Relaxed surfaces of RbNb4O10 (P-1)

Miller indices refer to the conventional cell with roughly a = 10.2 Å, b = 7.7 Å, c = 6.6 Å, alpha = 90.0°, beta = 92.5°, gamma = 79.2°. A slab's termination, or an adsorbate's site, needn't be the most stable one. Unless it was free, the lattice is the bulk crystal's, which may come from another functional.

A (100) slab (16 Nb, 40 O and 4 Rb atoms, net moment 3.3 μB), relaxed in r2SCAN:
60
Lattice="6.6189 0 0 0.0004 7.6896 0 0 0 34.3281" pbc="T T F"
Rb 1.488 3.84 8.206
O 5.761 2.079 8.323
O 5.764 5.611 8.324
O 3.293 1.969 9.919
O 3.293 5.719 9.924
Nb 5.291 1.936 9.979
Nb 5.291 5.752 9.979
O 5.22 7.688 10.616
O 5.22 3.845 10.664
O 0.588 1.957 10.787
O 0.585 5.731 10.798
Nb 2.251 1.92 11.488
Nb 2.251 5.767 11.493
O 2.59 3.843 11.929
O 2.598 7.688 11.913
O 4.524 1.921 12.325
O 4.519 5.767 12.338
Nb 4.866 3.844 12.781
Nb 4.876 7.688 12.758
O 6.546 0.02 13.441
O 6.534 3.821 13.467
O 1.892 1.92 13.613
O 1.905 5.767 13.626
Nb 1.829 0.002 14.271
O 3.824 0.032 14.313
Nb 1.818 3.84 14.277
O 3.813 3.809 14.332
O 1.381 0.028 15.948
O 1.376 3.812 15.956
Rb 5.545 1.924 16.3
Rb 1.074 5.766 18.028
O 5.244 3.877 18.373
O 5.238 7.661 18.38
O 2.806 3.881 19.996
O 2.795 7.657 20.015
Nb 4.801 3.85 20.051
Nb 4.79 7.688 20.057
O 4.714 1.923 20.702
O 4.727 5.77 20.715
O 0.085 3.869 20.861
O 0.073 7.67 20.888
Nb 1.754 3.845 21.547
Nb 1.743 0.001 21.57
O 2.1 1.923 21.99
O 2.095 5.769 22.003
O 4.021 0.001 22.415
O 4.03 3.846 22.399
Nb 4.368 1.922 22.835
Nb 4.369 5.77 22.84
O 6.034 1.958 23.53
O 6.032 5.733 23.541
O 1.399 0.002 23.713
O 1.399 3.845 23.664
Nb 1.328 1.938 24.349
Nb 1.329 5.754 24.349
O 3.326 1.97 24.404
O 3.326 5.721 24.409
O 0.855 2.079 26.004
O 0.858 5.61 26.005
Rb 5.131 3.849 26.122

A (001) slab (16 Nb, 40 O and 4 Rb atoms, net moment 4 μB), relaxed in r2SCAN:
60
Lattice="7.6896 0 0 1.9301 10.0877 0 0 0 28.5951" pbc="T T F"
O 4.02 3.826 7.968
O 7.518 3.816 7.966
Rb 5.768 1.233 8.732
O 1.814 8.948 8.885
O 5.881 8.977 8.902
O 3.857 6.737 9.13
O 7.682 6.69 9.155
Nb 3.867 4.518 9.529
Nb 7.673 4.509 9.527
Nb 1.919 7.328 9.476
Nb 5.775 7.359 9.496
O 1.926 5.047 9.855
O 5.769 5.096 9.989
O 3.903 2.98 10.63
O 7.635 2.968 10.63
O 1.97 7.435 11.321
O 5.72 7.479 11.34
O 3.844 5.396 11.972
O 7.696 5.407 11.955
Nb 1.924 5.712 12.375
Nb 5.772 5.719 12.356
O 1.922 3.62 12.548
Nb 3.851 2.969 12.611
Nb 7.689 2.961 12.604
O 5.773 3.635 12.593
O 3.877 1.276 13.001
O 7.663 1.271 13.006
Rb 3.86 9.279 13.247
O 1.933 6.373 14.042
O 5.764 6.383 14.03
O 3.856 3.704 14.566
O 7.687 3.715 14.553
Rb 5.759 0.808 15.349
O 1.957 8.817 15.589
O 5.743 8.812 15.594
O 3.847 6.453 16.002
O 7.697 6.468 16.047
Nb 1.931 7.126 15.991
Nb 5.769 7.119 15.984
Nb 3.848 4.369 16.239
Nb 7.696 4.376 16.22
O 1.924 4.681 16.64
O 5.776 4.692 16.623
O 3.9 2.609 17.255
O 7.65 2.652 17.274
O 1.985 7.119 17.965
O 5.716 7.107 17.965
O 3.851 4.992 18.606
O 7.694 5.041 18.74
Nb 3.845 2.729 19.099
Nb 7.7 2.759 19.119
Nb 1.947 5.578 19.068
Nb 5.752 5.57 19.066
O 1.938 3.398 19.44
O 5.762 3.35 19.465
O 3.739 1.11 19.693
O 7.806 1.14 19.71
Rb 3.852 8.854 19.863
O 2.102 6.272 20.629
O 5.599 6.262 20.628

A (010) slab (16 Nb, 40 O and 4 Rb atoms, net moment 3.9 μB), relaxed in r2SCAN:
60
Lattice="6.6189 0 0 0.4878 10.2591 0 0 0 30.6145" pbc="T T F"
O 3.536 3.697 7.765
O 6.577 4.377 8.028
O 1.394 1.871 8.279
Nb 1.68 3.572 8.459
Nb 4.78 4.942 8.526
O 2.557 5.719 8.859
O 5.213 6.836 8.948
Rb 1.699 9.639 9.698
O 1.812 3.715 10.368
O 4.475 4.882 10.511
Nb 2.291 5.871 10.672
O 0.588 6.485 10.838
Nb 5.32 7.248 10.817
O 3.329 7.401 10.987
O 5.785 8.922 11.019
O 1.354 1.038 11.964
O 3.789 2.632 12.155
Nb 1.781 2.71 12.193
O 6.502 3.493 12.294
Nb 4.826 4.181 12.341
O 2.617 4.989 12.51
O 5.216 6.277 12.656
Rb 5.469 0.404 13.444
O 1.877 3.064 14.173
O 4.516 4.332 14.336
Nb 2.269 5.202 14.452
O 0.587 5.846 14.549
Nb 5.312 6.648 14.645
O 3.303 6.73 14.706
O 5.755 8.299 14.934
O 1.352 0.513 15.68
O 3.805 2.083 15.909
Nb 1.795 2.165 15.97
O 6.52 2.967 16.065
Nb 4.838 3.61 16.163
O 2.591 4.481 16.279
O 5.23 5.748 16.441
Rb 1.639 8.408 17.17
O 1.891 2.536 17.959
O 4.49 3.823 18.104
Nb 2.281 4.631 18.273
O 0.606 5.32 18.32
Nb 5.326 6.103 18.421
O 3.318 6.181 18.46
O 5.754 7.774 18.65
O 3.778 1.412 19.628
O 1.81 10.15 19.595
Nb 1.788 1.564 19.797
O 6.52 2.327 19.776
Nb 4.816 2.941 19.942
O 2.632 3.931 20.103
O 5.295 5.097 20.246
Rb 5.895 9.432 20.917
O 1.894 1.976 21.666
O 4.55 3.094 21.755
Nb 2.327 3.87 22.089
Nb 5.427 5.24 22.155
O 5.713 6.941 22.335
O 0.53 4.435 22.586
O 3.572 5.115 22.85

A (110) slab (16 Nb, 40 O and 4 Rb atoms, net moment 3.9 μB), relaxed in r2SCAN:
60
Lattice="6.6189 0 0 0.4882 11.6058 0 0 0 29.0518" pbc="T T F"
O 5.192 3.803 8.023
O 5.733 6.825 8.55
O 2.575 2.808 8.678
O 6.583 1.254 8.812
Nb 4.774 2.108 8.833
O 3.585 0.551 8.993
Nb 5.33 5.309 9.279
Rb 5.908 9.68 9.272
O 3.339 5.459 9.355
Nb 1.702 0.913 9.612
O 0.56 4.634 9.764
Nb 2.276 4.087 9.987
O 1.863 10.957 10.344
O 4.493 3.154 10.499
O 1.806 2.124 11.09
O 5.218 5.615 11.314
O 5.761 8.641 11.839
O 2.608 4.499 11.971
Nb 4.82 3.765 12.351
O 3.303 7.248 12.607
Nb 5.315 7.151 12.625
O 6.504 3.216 12.731
O 0.596 6.473 13.038
Nb 1.772 2.524 13.14
O 3.785 2.445 13.178
Rb 1.611 9.953 13.188
Nb 2.273 5.887 13.358
O 4.514 5.142 13.814
O 1.334 1.085 14.008
O 1.875 4.041 14.465
O 5.232 7.565 14.587
O 5.774 10.521 15.043
O 2.593 6.464 15.238
Nb 4.834 5.719 15.693
Rb 5.496 1.653 15.863
Nb 5.335 9.082 15.912
O 3.322 9.161 15.874
O 6.511 5.133 16.014
O 0.603 8.39 16.321
O 3.804 4.358 16.445
Nb 1.792 4.455 16.427
Nb 2.287 7.84 16.701
O 4.499 7.107 17.081
O 1.346 2.965 17.213
O 1.889 5.991 17.738
O 5.301 9.482 17.961
O 2.614 8.452 18.553
O 5.245 0.649 18.708
Nb 4.831 7.519 19.065
O 6.547 6.972 19.288
Nb 5.405 10.693 19.439
O 3.768 6.147 19.697
Rb 1.199 1.926 19.78
Nb 1.777 6.297 19.773
O 3.522 11.055 20.059
Nb 2.333 9.498 20.219
O 0.524 10.352 20.24
O 4.532 8.798 20.374
O 1.374 4.781 20.502
O 1.915 7.803 21.028

A (01-1) slab (24 Nb, 60 O and 6 Rb atoms, net moment 5.8 μB), relaxed in r2SCAN:
90
Lattice="10.1462 0 0 1.1446 10.2067 0 0 0 30.8553" pbc="T T F"
O 7.844 5.893 7.176
O 7.261 3.229 8.329
Nb 7.966 5.048 8.643
O 9.899 4.38 8.818
O 2.058 9.073 9.017
O 2.783 5.2 9.245
Nb 2.421 7.416 9.401
O 5.947 5.09 9.528
Nb 6.234 2.701 9.836
O 6.299 0.958 9.852
Nb 1.185 4.452 9.997
O 8.307 6.399 10.005
O 0.852 6.62 10.247
O 4.095 7.209 10.334
Rb 9.386 0.633 10.377
O 1.73 2.724 10.438
O 4.475 3.234 10.683
Nb 4.518 5.354 10.69
Rb 6.253 8.964 10.996
O 7.447 3.25 11.159
Nb 9.415 6.91 11.487
O 10.151 4.547 11.626
O 9.11 8.619 11.61
O 2.686 4.853 11.847
O 3.252 0.721 11.966
Nb 3.067 2.442 11.957
O 5.43 5.673 12.255
Nb 8.539 3.8 12.638
O 8.145 5.938 12.689
O 9.159 2.102 13.01
O 10.815 6.698 13.011
O 1.647 2.836 13.284
Nb 1.405 5.029 13.322
O 4.393 2.825 13.521
O 6.2 7.979 13.809
Nb 6.532 6.273 13.866
O 7.094 3.938 14.059
O 9.882 4.335 14.355
Nb 0.322 1.925 14.543
O 0.629 0.214 14.552
O 2.44 5.35 14.782
Nb 5.466 3.262 14.919
O 5.184 5.432 15.059
Rb 4.647 9.89 15.196
O 7.909 6.158 15.381
O 6.19 1.647 15.474
Rb 10.597 8.122 15.659
O 8.915 2.373 15.796
Nb 8.633 4.543 15.936
O 1.513 2.455 16.073
Nb 3.631 5.88 16.313
O 3.324 7.591 16.303
O 4.217 3.47 16.5
O 7.005 3.867 16.796
Nb 7.567 1.532 16.99
O 9.044 10.033 17.047
O 9.706 4.98 17.335
Nb 2.548 2.776 17.533
O 2.306 4.969 17.571
O 3.284 1.107 17.844
O 4.94 5.703 17.845
O 5.954 1.867 18.166
Nb 5.56 4.005 18.218
O 8.669 2.133 18.6
Nb 0.886 5.363 18.898
O 10.847 7.084 18.889
O 1.267 2.952 19.008
O 3.949 3.258 19.23
O 6.133 9.393 19.245
Nb 4.684 0.895 19.369
O 6.652 4.555 19.696
Rb 8.99 9.047 19.859
Nb 9.581 2.451 20.166
O 9.624 4.571 20.173
O 2.223 5.081 20.417
O 10.004 0.596 20.522
Rb 4.713 7.172 20.479
O 3.101 1.185 20.609
O 5.792 1.406 20.85
Nb 2.768 3.353 20.859
Nb 7.865 5.104 21.019
O 7.801 6.847 21.003
O 8.152 2.715 21.328
Nb 1.532 0.389 21.454
O 1.17 2.605 21.61
O 3.04 8.939 21.839
O 4.2 3.425 22.037
Nb 6.133 2.757 22.213
O 6.838 4.576 22.526
O 6.255 1.912 23.679

A (111) slab (24 Nb, 60 O and 6 Rb atoms, net moment 5.8 μB), relaxed in r2SCAN with the first 34 atoms held:
90
Lattice="10.1456 0 0 -4.0467 10.8884 0 0 0 29.7859" pbc="T T F"
O 3.222 8.442 12.259
O 7.016 5.249 12.592
O 0.494 8.483 12.551
O 4.25 5.321 12.876
O -2.195 9.054 13.035
Nb 7.24 7.324 13.161
O 8.155 2.462 13.257
Nb 8.424 4.15 13.565
O 1.496 6.253 13.566
O -1.225 6.537 13.913
Nb 1.993 8.64 13.915
O 2.262 10.328 14.223
Nb 3.176 5.466 14.319
O 2.466 3.736 14.445
O 6.167 7.469 14.604
O -0.223 4.307 14.929
O 3.401 7.541 14.888
O 7.195 4.348 15.221
O 0.667 8.125 15.317
O 0.875 1.527 15.544
Nb 0.009 6.378 15.485
Nb 1.187 3.201 15.883
O 4.406 5.288 15.885
Rb 7.987 0.966 15.976
Rb -1.888 9.922 16.146
O 1.693 5.6 16.237
Nb 4.912 7.688 16.239
Nb 6.09 4.511 16.637
O 5.223 9.361 16.579
O 5.432 2.764 16.806
O -1.096 6.54 16.901
O 2.698 3.348 17.235
O 6.322 6.582 17.194
O -0.068 3.42 17.518
O 0.943 9.308 7.235
O 1.781 6.54 7.766
O 0.198 0.623 8.315
O -0.794 6.983 8.423
Nb 0.919 8.201 8.517
O 6.804 8.456 8.837
O 2.48 3.927 9.117
Nb 2.529 5.652 9.224
Nb -2.254 7.038 9.493
O 2.706 8.323 9.518
Nb -3.679 10.261 9.468
O 6.926 5.501 9.724
O -0.058 9.198 9.947
O 4.241 6.218 10.084
O 4.813 9.951 10.404
O 1.315 6.16 10.596
O -2.362 10.671 10.72
Nb 4.144 8.192 10.756
O 5.255 3.431 11.004
Nb 5.566 5.12 11.242
O -1.544 7.27 11.248
Rb 6.619 0.926 11.465
Rb 2.399 2.554 11.591
Nb -0.831 9.722 11.635
O 5.883 7.469 11.657
O -0.437 4.662 12.15
Nb 0.171 6.425 12.09
O 3.976 0.296 12.19
Nb 3.04 5.419 17.709
O 3.658 7.186 17.691
O 3.821 0.495 17.761
Nb 4.036 2.183 18.149
O 7.357 4.321 18.194
O 4.683 4.57 18.505
Nb -2.357 6.658 18.573
O -2.11 8.34 18.946
O 8.692 1.65 19.104
Nb -0.924 3.524 19.123
O 1.988 5.7 19.259
O 5.542 2.242 19.502
O -0.96 5.571 19.63
O 2.934 2.331 19.744
O 6.431 6.109 20.039
Nb 5.864 4.339 20.1
Nb 7.149 1.383 20.197
O 0.509 3.523 20.337
Rb 3.778 8.067 20.477
Rb -0.39 10.182 20.485
O 7.469 3.421 20.707
Nb 0.728 5.929 20.651
O 2.713 10.617 20.699
O 0.762 7.644 21.002
Nb 2.496 3.389 21.286
O 4.41 4.174 21.261
O 1.741 5.082 22.014
O 2.424 2.21 22.524

A (111) slab (40 Nb, 100 O and 10 Rb atoms, net moment 8.6 μB), relaxed in r2SCAN with the first 34 atoms held:
150
Lattice="10.1456 0 0 -4.0467 10.8884 0 0 0 39.0705" pbc="T T F"
O -1.096 6.54 16.901
O 2.698 3.348 17.235
O 6.322 6.582 17.194
O -0.068 3.42 17.518
O 3.633 7.152 17.677
Nb 2.923 5.423 17.804
O 3.837 0.56 17.899
Nb 4.106 2.248 18.207
O 7.324 4.352 18.209
O 4.603 4.635 18.556
Nb -2.325 6.739 18.557
O -2.056 8.426 18.866
Nb -1.141 3.564 18.961
O 8.294 1.835 19.087
O 1.849 5.567 19.246
O -0.917 5.639 19.53
O 5.605 2.405 19.571
O 2.877 2.447 19.863
O 6.494 6.223 19.959
Nb 5.837 4.476 20.127
O 2.657 10.514 20.186
Nb 7.015 1.299 20.525
O 0.088 3.386 20.528
Rb -0.378 9.953 20.618
Rb 3.94 8.021 20.789
O 7.52 3.699 20.879
Nb 0.594 5.786 20.882
O 0.906 7.46 21.221
Nb 1.772 2.609 21.28
O 1.114 0.862 21.448
O 4.732 4.639 21.543
O 2.004 4.68 21.836
O 8.525 1.446 21.877
O 5.76 1.518 22.16
O 0.966 9.308 7.199
O 1.843 6.553 7.789
O 0.218 0.711 8.434
O -0.755 6.979 8.362
Nb 0.936 8.2 8.48
O 6.892 8.551 8.827
O 2.527 3.934 9.169
Nb 2.537 5.66 9.278
Nb -2.187 7.112 9.462
O 2.672 8.389 9.548
Nb -3.652 10.31 9.54
O 6.944 5.604 9.692
O -0.077 9.162 9.917
O 4.255 6.282 10.081
O 4.818 9.973 10.445
O 1.319 6.161 10.63
Nb 4.092 8.236 10.78
O -2.314 10.691 10.78
O 5.366 3.472 10.958
Nb 5.617 5.167 11.206
O -1.541 7.305 11.245
Rb 6.715 0.979 11.437
Rb 2.494 2.546 11.615
O 5.867 7.552 11.648
Nb -0.752 9.718 11.63
O 4.114 0.279 12.133
Nb 0.147 6.402 12.144
O -0.458 4.65 12.188
O 3.205 8.431 12.322
O 7.029 5.322 12.587
O 0.496 8.444 12.611
O 4.219 5.336 12.763
O -2.135 9.128 13.037
Nb 7.199 7.45 13.082
O 8.112 2.474 13.316
Nb 8.373 4.168 13.612
O 1.521 6.25 13.634
O -1.258 6.561 13.917
Nb 2 8.637 13.972
Nb 3.207 5.46 14.266
O 2.337 10.303 14.307
O 2.487 3.739 14.435
O 6.175 7.545 14.585
O -0.228 4.319 14.931
O 3.409 7.529 14.906
O 7.173 4.381 15.245
O 0.665 8.14 15.365
O 0.889 1.553 15.527
Nb 0.008 6.389 15.482
Nb 1.19 3.227 15.882
O 4.412 5.294 15.856
Rb 7.993 0.977 16.023
Nb 4.93 7.693 16.226
Rb -1.892 9.919 16.153
O 1.67 5.585 16.267
O 5.224 9.362 16.6
Nb 6.066 4.514 16.659
O 5.429 2.757 16.806
O -0.683 5.258 22.318
Nb 8.775 3.516 22.426
O 5.616 9.548 22.534
O 3.026 2.466 22.82
Nb 9.918 0.349 22.854
O 0.288 2.737 23.229
Nb 3.506 4.799 23.205
O 3.778 6.487 23.506
Nb 4.674 1.638 23.602
O -0.118 10.818 23.687
O 7.716 3.655 23.881
O 1.251 0.524 24.209
O 4.923 3.714 24.174
O 8.715 0.529 24.507
O 2.167 4.314 24.617
Nb 1.491 2.583 24.833
O -1.781 8.638 24.83
O 5.963 1.45 25.156
Rb 5.485 8.021 25.17
Nb -1.414 10.307 25.159
Rb -0.481 6.11 25.254
O 3.168 1.783 25.479
Nb 6.494 3.854 25.493
O 6.793 5.526 25.86
Nb 7.648 0.575 25.975
O 2.94 9.728 26.007
O 0.436 2.737 26.299
O 0.208 10.395 26.377
O 7.842 2.708 26.521
Nb 4.6 1.58 26.924
O 5.203 3.334 26.95
O -2.523 10.614 26.858
O 1.195 7.533 26.959
Nb 1.469 9.21 27.352
O 8.916 0.426 27.471
O 6.225 0.654 27.761
Nb -0.884 2.791 27.918
O -0.697 4.465 28.337
O 6.192 8.692 28.295
Nb -3.444 10.564 28.428
O 3.511 1.803 28.505
O 2.988 9.22 28.719
O 0.38 9.394 28.944
O 0.53 1.708 28.981
O 7.919 2.173 29.341
Nb 7.345 0.397 29.388
Nb 4.631 8.365 29.354
Rb 5.351 4.174 29.73
Rb 1.139 6.312 29.701
O -2.028 10.527 29.659
Nb 2.284 2.072 29.895
O 4.266 6.711 29.864
O 4.915 10.366 29.97
O 2.342 3.79 30.228
Nb -0.069 10.388 30.532
O 5.912 0.247 30.552
O 3.282 1.219 31.268
O -0.15 9.172 31.736

A (13-1) slab (40 Nb, 100 O and 10 Rb atoms, net moment 5.8 μB), relaxed in r2SCAN:
150
Lattice="11.9516 0 0 0.523 17.9673 0 0 0 29.0728" pbc="T T F"
O 5.494 3.112 6.924
O 6.438 0.657 8.244
Nb 5.438 2.343 8.446
O 7.662 15.52 8.702
O 3.595 1.998 8.878
O 3.225 7.636 8.881
O 8.127 12.293 9.127
O 10.389 15.317 9.08
Nb 8.91 14.098 9.203
Rb 6.095 7.772 9.373
Nb 7.15 17.205 9.473
O 5.92 3.662 9.711
Nb 2.771 9.341 9.699
O 5.372 16.435 9.723
O 0.914 8.14 9.834
O 4.353 10.03 10.042
O 10.471 12.651 10.053
O 8.869 17.416 10.201
Nb 8.96 10.998 10.341
Nb 2.582 6.647 10.429
O 7.753 9.732 10.426
O 10.56 9.835 10.494
Nb 2.799 1.762 10.595
O 1.189 2.38 10.637
O 1.065 5.472 10.619
O 11.707 17.614 10.577
Nb 10.514 16.382 10.708
O 4.127 5.666 10.781
O 5.828 0.582 10.937
O 3.271 17.914 11.037
O 8.869 14.429 11.134
Rb 10.33 2.207 11.159
O 1.655 10.141 11.205
Rb 5.181 12.581 11.208
Nb 11.923 8.833 11.266
O 6.899 5.852 11.443
Nb 5.703 4.589 11.463
Nb 4.733 16.692 11.494
O 11.576 14.863 11.578
O 11.155 7.219 11.81
Nb 10.766 13.222 11.816
O 3.938 2.717 11.869
O 3.918 15.233 11.975
O 6.679 16.021 11.994
O 8.968 11.772 12.051
O 6.692 3.016 12.23
O 2.037 7.254 12.239
Nb 0.281 5.608 12.406
O 12.123 12.169 12.433
O 10.964 4.443 12.644
O 9.632 16.463 12.567
Nb 6.094 1.326 12.69
Nb 7.997 15.091 12.817
O 3.03 12.338 12.917
Nb 1.813 11.102 13.022
Rb 8.393 7.788 13.121
O 5.049 17.886 13.122
O 1.817 4.387 13.161
O 12.211 9.293 13.245
O 4.864 4.782 13.32
O 7.166 13.487 13.251
O 7.566 0.544 13.386
Nb 3.256 3.415 13.646
O 9.815 13.772 13.567
O 2.895 9.573 13.738
Rb 1.768 14.888 13.744
O 10.401 0.855 13.898
Nb 8.252 11.959 14.02
O 2.521 1.735 14.088
Nb 2.072 7.93 14.081
O 0.443 6.553 14.198
O 7.032 10.735 14.202
Nb 9.763 17.566 14.197
O 5.169 2.082 14.382
O 9.904 10.871 14.414
O 3.482 6.944 14.659
O 8.217 15.733 14.691
Nb 3.623 0.248 14.875
O 6.354 7.08 14.871
O 0.992 11.262 14.874
Nb 11.314 9.885 14.992
O 10.865 16.08 14.985
Nb 5.134 5.856 15.053
O 2.985 16.96 15.175
Rb 11.618 2.926 15.329
O 10.491 8.242 15.335
Nb 10.13 14.399 15.426
O 3.571 4.043 15.506
O 5.82 17.27 15.687
O 6.22 4.327 15.821
O 1.175 8.522 15.828
O 8.522 13.033 15.753
O 11.569 13.428 15.911
Rb 4.993 10.026 15.952
O 8.86 17.896 15.951
Nb 11.573 6.712 16.051
O 10.356 5.477 16.156
Nb 5.389 2.724 16.256
O 2.422 13.372 16.429
Nb 7.292 16.489 16.383
O 3.754 1.352 16.506
O 1.263 5.646 16.639
Nb 1.153 12.207 16.667
O 11.349 10.56 16.833
O 6.694 14.799 16.843
O 4.418 6.042 17.022
O 6.707 1.793 17.078
O 9.468 2.582 17.097
O 9.448 15.098 17.204
Nb 2.62 4.592 17.257
O 2.231 10.595 17.262
O 1.81 2.951 17.494
Nb 8.653 1.123 17.578
O 6.487 11.963 17.63
Nb 7.683 13.225 17.61
Nb 1.463 8.982 17.807
O 4.517 3.385 17.939
Rb 8.205 5.234 17.864
O 11.731 7.674 17.868
Rb 3.056 15.608 17.914
O 10.638 17.868 18.036
O 7.558 17.233 18.136
O 9.259 12.149 18.291
Nb 2.872 1.433 18.364
O 12.197 15.435 18.435
O 1.679 0.201 18.496
O 0.369 12.342 18.454
Nb 10.587 16.053 18.477
O 2.826 7.98 18.579
O 5.633 8.083 18.646
Nb 10.804 11.167 18.644
Nb 4.426 6.817 18.732
O 4.517 0.399 18.872
O 2.915 5.164 19.019
O 9.033 7.785 19.031
O 0.52 9.675 19.239
O 8.014 1.379 19.35
Nb 10.615 8.474 19.373
O 7.466 14.152 19.361
Nb 6.236 0.61 19.6
Rb 7.291 10.043 19.699
Nb 4.476 3.717 19.87
O 5.259 5.522 19.945
O 2.997 2.498 19.993
O 10.161 10.179 20.192
O 9.791 15.816 20.195
O 5.724 2.294 20.371
Nb 7.948 15.471 20.627
O 6.948 17.158 20.829
O 7.892 14.703 22.149
